Relaxed point defects in Rb2US4 (I4/mmm)

Each is one defect in a periodic cell, named by the atoms that it adds and removes. Nearby atoms may have rearranged, and its site needn't be the most stable one. Unless it was free, the lattice is the bulk crystal's, which may come from another functional.

One interstitial Ag atom (AgRb16S32U8, charge +2, atomic moments summing to 0.6 μB), loosely relaxed in r2SCAN+rVV10:
57
Lattice="-10.3103 0 0 0 -10.3103 0 -5.1552 -5.1552 16.3407" pbc="T T T"
S -10.293 -7.729 0.015
S -5.16 -7.728 0.016
S -10.293 -2.585 0.017
S -5.158 -2.584 0.012
U -10.327 -5.156 0.073
U -5.122 -5.157 0.072
S -7.724 -5.156 0.39
Rb -2.566 -7.999 2.308
Rb -2.571 -2.316 2.308
S -10.286 -10.314 2.407
S -5.168 -10.312 2.406
Rb -7.729 -7.859 2.416
Rb -7.73 -2.454 2.417
S -10.795 -5.16 2.527
S -4.655 -5.159 2.529
Ag -2.568 -5.158 4.071
S -2.566 -7.245 5.609
S -2.57 -3.075 5.61
Rb -10.171 -10.319 5.72
Rb -5.265 -10.319 5.722
S -7.718 -7.759 5.732
S -7.717 -2.562 5.73
Rb -10.029 -5.161 5.824
Rb -5.405 -5.156 5.831
S -2.56 -10.313 7.749
S -5.134 -7.752 8.125
S -10.301 -7.742 8.124
U -2.563 -7.712 8.066
S -10.302 -2.574 8.115
S -5.135 -2.567 8.126
U -2.562 -2.606 8.065
U -7.718 -12.884 8.182
S -7.724 -10.314 8.186
U -7.718 -7.747 8.184
S -7.717 -5.161 8.237
S -12.879 -5.161 8.284
S -12.867 -12.736 10.498
Rb -10.328 -10.319 10.544
Rb -5.109 -10.321 10.547
S -12.869 -7.896 10.501
Rb -10.302 -5.155 10.549
S -7.722 -12.872 10.613
S -7.718 -7.758 10.615
Rb -5.14 -5.155 10.552
Rb -12.885 -12.86 13.934
Rb -7.724 -12.885 13.928
Rb -12.885 -7.766 13.936
Rb -7.724 -7.736 13.929
S -10.327 -5.155 13.865
S -5.128 -5.155 13.866
S -10.462 -10.312 13.979
S -4.988 -10.311 13.981
S -7.727 -10.31 16.193
S -7.727 -5.156 16.24
S -12.881 -5.157 16.296
U -10.313 -5.156 16.296
U -5.141 -5.156 16.296

One interstitial Co atom (CoRb16S32U8, charge +3, atomic moments summing to 3.6 μB), relaxed in r2SCAN+rVV10:
57
Lattice="-10.3103 0 0 0 -10.3103 0 -5.1552 -5.1552 16.3407" pbc="T T T"
S -10.29 -7.7 0.079
S -5.167 -7.7 0.082
U -10.332 -5.158 0.136
U -5.118 -5.158 0.137
S -10.28 -2.617 0.081
S -5.163 -2.616 0.079
S -7.725 -5.158 0.543
S -10.274 -10.315 2.404
S -5.176 -10.314 2.404
Rb -2.569 -8.106 2.356
Rb -7.727 -7.941 2.436
Rb -7.725 -2.378 2.437
Rb -2.568 -2.213 2.356
S -11.122 -5.157 2.646
S -4.323 -5.158 2.648
Co -2.567 -5.158 4.068
S -2.566 -6.912 5.489
S -2.563 -3.405 5.49
Rb -10.095 -10.312 5.701
Rb -5.346 -10.313 5.7
S -7.721 -7.766 5.735
S -7.721 -2.548 5.735
Rb -9.928 -5.159 5.779
Rb -5.513 -5.157 5.781
S -2.565 -10.313 7.596
U -2.566 -7.707 8.002
U -2.564 -2.61 8.002
S -5.108 -7.758 8.056
S -10.333 -7.75 8.06
S -10.333 -2.559 8.057
S -5.108 -2.564 8.059
U -7.72 -12.881 8.175
S -7.721 -10.314 8.198
U -7.721 -7.746 8.175
S -12.876 -5.159 8.236
S -7.72 -5.158 8.247
S -12.875 -12.743 10.426
S -12.877 -7.881 10.428
Rb -10.304 -5.159 10.548
Rb -5.136 -5.16 10.548
S -7.721 -12.87 10.594
Rb -10.327 -10.312 10.556
Rb -5.114 -10.314 10.555
S -7.721 -7.758 10.595
Rb -12.881 -12.864 13.925
Rb -7.725 -12.886 13.931
Rb -12.879 -7.761 13.926
Rb -7.723 -7.74 13.932
S -10.325 -5.16 13.884
S -5.124 -5.159 13.883
S -10.455 -10.314 14.054
S -4.992 -10.313 14.054
S -7.725 -10.312 16.235
S -7.724 -5.159 16.231
U -15.447 -5.159 16.302
S -12.88 -5.157 16.283
U -10.312 -5.158 16.304

One interstitial Co atom (CoRb16S32U8, charge +1, atomic moments summing to 3.7 μB), loosely relaxed in r2SCAN+rVV10:
57
Lattice="-10.3103 0 0 0 -10.3103 0 -5.1552 -5.1552 16.3407" pbc="T T T"
S -10.301 -7.766 0.047
S -5.135 -7.723 0.039
S -5.139 -2.615 0.031
U -10.283 -0.016 0.001
S -10.308 -2.576 0.056
S -7.673 -5.174 0.473
Co -2.587 -5.169 1.792
S -5.219 -10.324 2.445
S -10.209 -10.325 2.461
Rb -7.732 -7.907 2.46
S -10.9 -5.173 2.533
S -4.607 -5.165 2.5
Rb -7.73 -2.434 2.46
Rb -2.543 -8.253 2.589
Rb -2.547 -2.086 2.587
S -7.723 -7.717 5.732
S -7.724 -2.606 5.732
S -2.577 -7.759 5.763
S -2.577 -2.562 5.763
Rb -10.281 -10.317 5.86
Rb -5.172 -10.314 5.862
Rb -10.329 -5.16 5.851
Rb -5.126 -5.161 5.852
U -12.881 -12.892 8.213
S -12.88 -10.316 8.222
S -7.727 -10.316 8.184
U -12.881 -7.739 8.213
S -10.303 -7.737 8.194
U -7.727 -7.735 8.188
S -5.15 -7.735 8.2
S -12.882 -5.16 8.194
S -7.726 -5.161 8.194
S -10.303 -2.585 8.195
U -7.727 -2.587 8.188
S -5.15 -2.586 8.2
S -7.733 -12.893 10.633
Rb -10.298 -10.316 10.555
Rb -5.152 -10.316 10.55
S -7.733 -7.738 10.632
Rb -10.308 -5.161 10.553
Rb -5.142 -5.162 10.56
S -12.873 -12.912 10.654
S -12.873 -7.719 10.653
S -4.938 -10.321 13.833
Rb -7.683 -12.996 13.891
Rb -12.902 -12.911 13.947
S -10.511 -10.327 13.897
Rb -12.904 -7.74 13.946
Rb -7.684 -7.652 13.892
S -10.277 -5.166 13.913
S -5.151 -5.173 13.914
S -7.754 -10.322 15.97
U -15.414 -10.326 16.272
U -10.329 -10.324 16.306
S -12.859 -5.174 16.3
U -10.304 -5.168 16.333
S -7.729 -5.165 16.329

One interstitial Co atom (CoRb16S32U8, charge -1, atomic moments summing to 4.1 μB), loosely relaxed in r2SCAN+rVV10:
57
Lattice="-10.3103 0 0 0 -10.3103 0 -5.1552 -5.1552 16.3407" pbc="T T T"
S -5.156 -7.722 0.027
S -0.003 -7.725 0.011
S -10.308 -2.59 0.024
S -5.153 -2.587 0.01
S -7.729 -5.156 0.414
Co -2.578 -5.156 1.801
Rb -7.737 -7.889 2.418
Rb -7.731 -2.425 2.418
S -10.228 -10.31 2.457
S -5.238 -10.313 2.455
Rb -2.575 -8.214 2.539
S -10.862 -5.161 2.491
S -4.603 -5.15 2.492
Rb -2.579 -2.097 2.54
S -2.579 -7.771 5.728
S -7.734 -7.706 5.69
S -7.734 -2.602 5.69
S -2.58 -2.535 5.729
Rb -10.34 -5.153 5.838
Rb -5.13 -5.154 5.838
Rb -10.293 -10.309 5.859
Rb -5.177 -10.307 5.859
U -12.89 -12.882 8.204
S -10.312 -12.887 8.184
S -5.157 -12.887 8.184
S -12.889 -10.308 8.227
S -7.735 -10.309 8.166
U -12.89 -7.734 8.204
S -10.312 -7.728 8.183
U -7.735 -7.728 8.173
S -5.157 -7.729 8.184
S -7.735 -5.153 8.177
S -2.58 -5.153 8.167
U -7.735 -2.579 8.173
Rb -10.302 -10.308 10.534
Rb -5.166 -10.307 10.533
Rb -10.315 -5.153 10.52
Rb -5.154 -5.153 10.52
S -7.735 -12.88 10.647
S -7.736 -7.736 10.647
S -12.889 -12.91 10.674
S -12.889 -7.704 10.674
Rb -7.734 -12.984 13.904
S -10.495 -10.317 13.875
S -4.969 -10.308 13.873
Rb -7.732 -7.64 13.905
S -10.292 -5.15 13.87
S -5.174 -5.162 13.869
Rb -12.888 -12.884 13.968
Rb -12.89 -7.742 13.967
S -7.733 -10.312 15.973
U -10.303 -10.31 16.308
U -5.159 -10.312 16.307
U -15.457 -5.158 16.318
S -12.886 -5.158 16.282
U -10.319 -5.155 16.318
S -7.734 -5.155 16.308

One interstitial Co atom (CoRb16S32U8, atomic moments summing to 4.7 μB), loosely relaxed in r2SCAN+rVV10:
57
Lattice="-10.3103 0 0 0 -10.3103 0 -5.1552 -5.1552 16.3407" pbc="T T T"
S -5.129 -7.761 0.038
S -0.012 -7.768 0.029
S -5.143 -2.55 0.031
S -0.026 -2.557 0.042
S -7.734 -5.156 0.472
Co -2.58 -5.155 1.815
Rb -7.733 -7.89 2.407
Rb -7.733 -2.422 2.408
S -10.228 -10.313 2.46
S -5.24 -10.311 2.46
Rb -2.575 -8.238 2.533
S -10.872 -5.156 2.538
S -4.596 -5.153 2.539
Rb -2.581 -2.074 2.533
S -7.735 -7.709 5.721
S -7.734 -2.597 5.721
Rb -10.29 -10.31 5.821
Rb -5.179 -10.308 5.821
S -2.578 -7.767 5.752
Rb -10.338 -5.153 5.813
Rb -5.13 -5.154 5.814
S -2.58 -2.539 5.752
U -12.889 -12.884 8.197
S -10.31 -12.888 8.18
S -5.159 -12.888 8.181
S -12.889 -10.308 8.214
S -7.734 -10.308 8.165
U -12.889 -7.732 8.196
S -10.31 -7.728 8.18
U -7.734 -7.727 8.171
S -5.158 -7.728 8.18
S -7.734 -5.153 8.175
S -2.579 -5.153 8.168
U -7.734 -2.579 8.171
S -12.888 -12.915 10.632
S -7.734 -12.889 10.611
Rb -10.306 -10.308 10.563
Rb -5.161 -10.307 10.563
S -12.888 -7.701 10.631
S -7.734 -7.725 10.61
Rb -10.317 -5.152 10.56
Rb -5.15 -5.153 10.562
S -10.506 -10.314 13.816
S -4.959 -10.313 13.815
Rb -7.734 -12.95 13.911
Rb -7.735 -7.668 13.913
S -10.293 -5.152 13.873
S -5.173 -5.154 13.875
Rb -12.885 -12.856 13.977
Rb -12.89 -7.766 13.979
S -7.734 -10.31 15.985
U -15.43 -10.317 16.278
U -10.348 -10.311 16.279
U -15.456 -5.163 16.319
S -12.888 -5.155 16.278
U -10.319 -5.155 16.317
S -7.733 -5.155 16.303

One interstitial Co atom (CoRb16S32U8, charge +2, atomic moments summing to 2.9 μB), relaxed in r2SCAN+rVV10:
57
Lattice="-10.3103 0 0 0 -10.3103 0 -5.1552 -5.1552 16.3407" pbc="T T T"
S -10.29 -7.716 0.072
S -5.159 -7.716 0.077
S -10.288 -2.6 0.076
S -5.155 -2.601 0.072
U -10.337 -5.158 0.155
U -5.108 -5.159 0.156
S -7.722 -5.158 0.541
Rb -2.569 -8.074 2.343
Rb -2.568 -2.243 2.343
S -10.273 -10.314 2.412
S -5.174 -10.314 2.411
Rb -7.724 -7.918 2.436
Rb -7.722 -2.401 2.434
S -11.029 -5.158 2.647
S -4.419 -5.157 2.647
Co -2.569 -5.156 4.069
S -2.566 -7.008 5.489
S -2.565 -3.306 5.488
Rb -10.117 -10.311 5.704
Rb -5.324 -10.312 5.704
S -7.723 -7.766 5.725
S -7.721 -2.55 5.725
Rb -9.96 -5.159 5.794
Rb -5.483 -5.157 5.793
S -2.566 -10.316 7.598
U -2.568 -7.701 7.985
U -2.567 -2.618 7.983
S -10.321 -7.746 8.067
S -5.125 -7.748 8.061
S -10.32 -2.566 8.06
S -5.124 -2.57 8.066
U -7.722 -12.88 8.172
S -7.722 -10.314 8.19
U -7.723 -7.746 8.173
S -7.721 -5.157 8.24
S -12.877 -5.159 8.31
S -12.876 -12.686 10.41
S -12.88 -7.941 10.412
Rb -10.304 -5.158 10.544
Rb -5.139 -5.16 10.546
S -7.723 -12.873 10.6
Rb -10.328 -10.312 10.551
Rb -5.117 -10.314 10.55
S -7.722 -7.755 10.601
Rb -12.878 -12.863 13.926
Rb -7.722 -12.887 13.931
Rb -12.878 -7.764 13.928
Rb -7.722 -7.741 13.932
S -10.32 -5.159 13.88
S -5.124 -5.16 13.881
S -10.507 -10.314 14.071
S -4.937 -10.312 14.069
S -7.723 -10.314 16.166
S -7.723 -5.157 16.237
U -15.445 -5.158 16.307
S -12.878 -5.158 16.29
U -10.31 -5.159 16.306

One interstitial Co atom (CoRb16S32U8, charge +4, atomic moments summing to 4.2 μB), loosely relaxed in r2SCAN+rVV10:
57
Lattice="-10.3103 0 0 0 -10.3103 0 -5.1552 -5.1552 16.3407" pbc="T T T"
S -10.294 -7.69 0.114
S -5.159 -7.69 0.114
U -10.322 -5.157 0.121
U -5.124 -5.159 0.121
S -10.285 -2.626 0.119
S -5.15 -2.627 0.114
S -7.723 -5.157 0.54
S -10.265 -10.312 2.415
S -5.177 -10.313 2.414
Rb -2.566 -8.142 2.39
Rb -7.722 -7.961 2.44
Rb -7.719 -2.353 2.44
Rb -2.566 -2.17 2.393
S -4.231 -5.155 2.634
S -0.904 -5.156 2.634
Co -2.568 -5.157 4.068
S -2.567 -6.822 5.503
S -2.567 -3.496 5.505
Rb -10.075 -10.312 5.698
Rb -5.372 -10.315 5.699
S -7.724 -7.77 5.725
Rb -9.892 -5.159 5.746
Rb -5.553 -5.159 5.747
S -7.723 -2.547 5.723
S -2.567 -10.314 7.599
S -5.101 -7.752 8.024
S -10.346 -7.743 8.024
U -2.568 -7.715 8.014
S -10.345 -2.566 8.021
S -5.098 -2.576 8.023
U -2.566 -2.603 8.016
U -7.722 -12.883 8.165
S -7.723 -10.314 8.184
U -7.723 -7.745 8.165
S -12.88 -5.159 8.179
S -7.721 -5.159 8.237
S -12.878 -12.8 10.432
S -12.877 -7.827 10.431
Rb -10.328 -10.315 10.528
Rb -5.118 -10.315 10.528
Rb -10.297 -5.158 10.544
Rb -5.145 -5.158 10.545
S -7.724 -12.87 10.577
S -7.727 -7.759 10.578
Rb -12.879 -12.864 13.949
Rb -7.722 -12.892 13.935
Rb -12.879 -7.761 13.95
Rb -7.721 -7.734 13.935
S -10.322 -5.162 13.901
S -5.122 -5.16 13.903
S -10.393 -10.313 14.046
S -5.054 -10.313 14.046
S -7.721 -5.157 16.243
S -7.723 -10.313 16.298
U -15.446 -5.158 16.315
S -12.877 -5.156 16.296
U -10.307 -5.158 16.314

One interstitial Fe atom (FeRb16S32U8, charge +2, atomic moments summing to 3.5 μB), loosely relaxed in r2SCAN+rVV10:
57
Lattice="-10.3103 0 0 0 -10.3103 0 -5.1552 -5.1552 16.3407" pbc="T T T"
S -10.292 -7.698 0.071
S -5.173 -7.698 0.075
U -10.341 -5.154 0.124
U -5.122 -5.156 0.127
S -10.293 -2.611 0.075
S -5.17 -2.613 0.073
S -7.731 -5.154 0.496
Rb -2.576 -8.086 2.317
Rb -2.578 -2.227 2.322
S -10.282 -10.309 2.408
S -5.182 -10.309 2.407
Rb -7.733 -7.898 2.466
Rb -7.733 -2.41 2.463
S -11.028 -5.16 2.684
S -4.437 -5.159 2.686
Fe -2.576 -5.155 4.073
S -2.576 -7.016 5.416
S -2.573 -3.312 5.423
Rb -10.135 -10.313 5.746
Rb -5.33 -10.302 5.747
S -7.731 -7.748 5.747
S -7.734 -2.555 5.74
Rb -9.975 -5.158 5.872
Rb -5.485 -5.146 5.876
S -2.579 -10.263 7.666
U -2.577 -7.697 8.049
S -5.174 -12.855 8.115
S -10.325 -7.758 8.096
S -5.14 -7.727 8.101
S -10.313 -2.578 8.101
U -2.592 -2.598 8.098
U -7.742 -12.875 8.195
S -7.736 -10.298 8.205
U -7.732 -7.742 8.198
S -12.888 -5.19 8.327
S -7.73 -5.165 8.283
S -12.899 -12.721 10.55
Rb -10.347 -10.324 10.542
Rb -5.119 -10.315 10.542
S -12.888 -7.935 10.482
Rb -10.319 -5.144 10.543
Rb -5.141 -5.143 10.544
S -7.734 -12.853 10.627
S -7.732 -7.767 10.626
Rb -12.887 -12.87 13.911
Rb -7.732 -12.888 13.913
Rb -12.886 -7.746 13.902
Rb -7.73 -7.729 13.915
S -10.337 -5.159 13.889
S -5.125 -5.159 13.89
S -10.499 -10.308 14.055
S -4.963 -10.306 14.052
S -7.732 -10.311 16.174
S -7.732 -5.155 16.22
U -15.453 -5.155 16.309
S -12.887 -5.153 16.301
U -10.321 -5.155 16.308

One interstitial Fe atom (FeRb16S32U8, charge +4, atomic moments summing to 4 μB), loosely relaxed in r2SCAN+rVV10:
57
Lattice="-10.3103 0 0 0 -10.3103 0 -5.1552 -5.1552 16.3407" pbc="T T T"
S -10.29 -7.705 0.072
S -5.158 -7.706 0.073
U -10.331 -5.157 0.122
U -5.113 -5.159 0.119
S -10.284 -2.609 0.076
S -5.159 -2.61 0.07
S -7.724 -5.157 0.482
Rb -2.566 -8.082 2.32
Rb -2.567 -2.233 2.325
S -10.251 -10.312 2.393
S -5.187 -10.313 2.394
Rb -7.719 -7.887 2.439
Rb -7.721 -2.428 2.437
S -11.059 -5.157 2.669
S -4.393 -5.158 2.67
Fe -2.571 -5.162 4.069
S -2.568 -6.982 5.467
S -2.567 -3.342 5.468
Rb -10.148 -10.311 5.701
Rb -5.298 -10.309 5.7
S -7.723 -7.778 5.745
S -7.722 -2.532 5.744
Rb -9.951 -5.16 5.812
Rb -5.493 -5.157 5.817
S -2.568 -10.316 7.657
U -2.568 -7.705 8.019
U -2.566 -2.611 8.017
S -5.116 -7.751 8.064
S -10.33 -7.75 8.068
S -10.329 -2.566 8.061
S -5.115 -2.571 8.066
U -7.722 -12.881 8.176
S -7.719 -10.312 8.219
U -7.723 -7.745 8.178
S -12.875 -5.162 8.27
S -7.723 -5.16 8.288
S -12.876 -12.74 10.431
S -12.88 -7.893 10.431
S -7.724 -12.867 10.594
Rb -10.368 -10.315 10.557
Rb -5.078 -10.316 10.556
S -7.724 -7.768 10.598
Rb -10.339 -5.158 10.556
Rb -5.101 -5.159 10.556
Rb -12.878 -12.823 13.922
Rb -7.719 -12.844 13.923
Rb -12.878 -7.803 13.923
Rb -7.721 -7.774 13.923
S -10.331 -5.16 13.882
S -5.119 -5.158 13.885
S -10.458 -10.315 14.046
S -4.989 -10.312 14.05
S -7.724 -10.309 16.206
S -7.722 -5.158 16.19
U -15.444 -5.157 16.302
S -12.875 -5.153 16.261
U -10.308 -5.159 16.302

One interstitial Fe atom (FeRb16S32U8), loosely relaxed in r2SCAN+rVV10:
57
Lattice="-10.3103 0 0 0 -10.3103 0 -5.1552 -5.1552 16.3407" pbc="T T T"
S -10.294 -7.736 0.006
S -5.153 -7.728 0.034
S -10.313 -2.584 0.027
S -5.172 -2.575 0.004
S -7.73 -5.156 0.405
Fe -2.575 -5.155 1.87
S -10.226 -10.31 2.449
S -5.244 -10.314 2.448
Rb -7.736 -7.902 2.404
Rb -7.734 -2.412 2.404
Rb -2.578 -8.236 2.52
S -10.872 -5.172 2.493
S -4.587 -5.136 2.494
Rb -2.581 -2.074 2.521
S -7.735 -7.705 5.712
S -2.58 -7.741 5.743
S -7.734 -2.602 5.711
S -2.58 -2.566 5.744
Rb -10.293 -10.31 5.824
Rb -5.177 -10.308 5.823
Rb -10.341 -5.154 5.827
Rb -5.128 -5.154 5.826
U -12.89 -12.883 8.197
S -10.311 -12.886 8.179
S -5.158 -12.886 8.179
S -12.89 -10.309 8.193
S -7.735 -10.308 8.162
U -12.89 -7.734 8.196
S -10.311 -7.73 8.179
U -7.735 -7.727 8.17
S -5.158 -7.73 8.179
S -12.889 -5.153 8.189
S -7.735 -5.153 8.173
U -7.734 -2.579 8.17
Rb -10.313 -5.152 10.547
Rb -5.155 -5.153 10.546
S -12.889 -12.885 10.642
S -7.735 -12.885 10.617
Rb -10.301 -10.309 10.551
Rb -5.167 -10.307 10.551
S -12.889 -7.73 10.641
S -7.735 -7.73 10.616
Rb -7.734 -12.949 13.924
S -10.358 -10.316 13.867
S -5.103 -10.31 13.865
Rb -7.735 -7.674 13.924
S -5.167 -5.165 13.862
S -10.304 -5.145 13.865
Rb -12.882 -12.859 13.972
Rb -12.891 -7.766 13.972
S -7.731 -10.312 16.117
U -10.306 -10.308 16.315
U -5.154 -10.314 16.314
S -12.888 -5.157 16.273
U -10.323 -5.152 16.31
S -7.736 -5.157 16.291
U -5.145 -5.159 16.308

One interstitial Fe atom (FeRb16S32U8, charge +1, atomic moments summing to 4.5 μB), loosely relaxed in r2SCAN+rVV10:
57
Lattice="-10.3103 0 0 0 -10.3103 0 -5.1552 -5.1552 16.3407" pbc="T T T"
S -10.29 -7.727 0.072
S -5.163 -7.725 0.072
U -10.342 -5.156 0.115
U -5.124 -5.154 0.114
S -10.303 -2.585 0.074
S -5.174 -2.583 0.071
S -7.731 -5.154 0.531
Rb -2.574 -8.07 2.306
Rb -2.581 -2.237 2.306
S -10.29 -10.311 2.436
S -5.175 -10.309 2.436
Rb -7.731 -7.924 2.429
Rb -7.733 -2.386 2.429
S -11.059 -5.151 2.711
S -4.409 -5.155 2.711
Fe -2.579 -5.153 4.084
S -2.579 -6.977 5.455
S -2.577 -3.328 5.455
Rb -10.117 -10.308 5.736
Rb -5.35 -10.308 5.737
S -7.732 -7.753 5.728
S -7.735 -2.556 5.729
Rb -9.968 -5.159 5.859
Rb -5.498 -5.152 5.859
S -2.579 -10.317 7.624
S -10.31 -7.753 8.094
S -5.155 -7.74 8.096
U -2.577 -7.707 8.055
S -10.315 -2.57 8.094
S -5.154 -2.556 8.094
U -2.579 -2.61 8.054
U -7.734 -12.878 8.19
S -7.735 -10.31 8.202
U -7.733 -7.741 8.189
S -12.889 -5.154 8.314
S -7.733 -5.154 8.275
S -12.888 -12.698 10.494
Rb -10.349 -10.308 10.549
Rb -5.12 -10.305 10.549
S -12.888 -7.918 10.5
S -7.737 -12.859 10.621
S -7.732 -7.761 10.62
Rb -10.324 -5.155 10.557
Rb -5.142 -5.157 10.558
Rb -7.733 -12.877 13.949
Rb -7.731 -7.744 13.948
S -10.336 -5.154 13.886
S -5.127 -5.159 13.887
Rb -12.887 -12.854 13.956
S -10.499 -10.312 14.014
S -4.965 -10.309 14.015
Rb -12.89 -7.766 13.957
S -7.734 -10.311 16.194
S -7.732 -5.154 16.232
U -15.455 -5.156 16.318
S -12.887 -5.154 16.305
U -10.318 -5.154 16.317

One interstitial Fe atom (FeRb16S32U8, charge +3, atomic moments summing to 4.6 μB), relaxed in r2SCAN+rVV10:
57
Lattice="-10.3103 0 0 0 -10.3103 0 -5.1552 -5.1552 16.3407" pbc="T T T"
S -10.298 -7.697 0.086
S -5.173 -7.697 0.09
U -10.343 -5.154 0.13
U -5.122 -5.155 0.13
S -10.293 -2.612 0.091
S -5.167 -2.613 0.086
S -7.732 -5.154 0.525
Rb -2.576 -8.095 2.342
Rb -2.578 -2.215 2.342
S -10.28 -10.31 2.414
S -5.185 -10.31 2.412
Rb -7.734 -7.917 2.451
Rb -7.732 -2.394 2.452
S -11.072 -5.152 2.687
S -4.394 -5.156 2.687
Fe -2.578 -5.153 4.081
S -2.579 -6.97 5.477
S -2.576 -3.339 5.478
Rb -10.126 -10.308 5.715
Rb -5.339 -10.31 5.715
S -7.733 -7.762 5.751
Rb -9.948 -5.155 5.825
Rb -5.517 -5.154 5.825
S -7.733 -2.547 5.752
S -2.578 -10.313 7.64
U -2.579 -7.701 8.037
U -2.578 -2.612 8.037
S -10.346 -7.743 8.079
S -5.122 -7.75 8.076
S -10.347 -2.559 8.075
S -5.12 -2.564 8.08
U -7.733 -12.877 8.192
S -7.734 -10.31 8.203
U -7.734 -7.743 8.19
S -12.889 -5.156 8.306
S -7.734 -5.155 8.272
S -12.888 -12.707 10.453
S -12.89 -7.912 10.454
S -7.736 -12.862 10.609
Rb -10.337 -10.308 10.569
Rb -5.132 -10.309 10.568
S -7.734 -7.759 10.607
Rb -10.314 -5.154 10.573
Rb -5.154 -5.157 10.572
Rb -12.889 -12.862 13.936
Rb -7.733 -12.885 13.933
Rb -12.888 -7.757 13.939
Rb -7.73 -7.734 13.934
S -10.335 -5.156 13.9
S -5.127 -5.157 13.901
S -10.49 -10.31 14.056
S -4.975 -10.308 14.056
S -7.732 -10.311 16.2
S -7.732 -5.154 16.235
U -15.454 -5.154 16.316
S -12.887 -5.155 16.303
U -10.32 -5.156 16.316
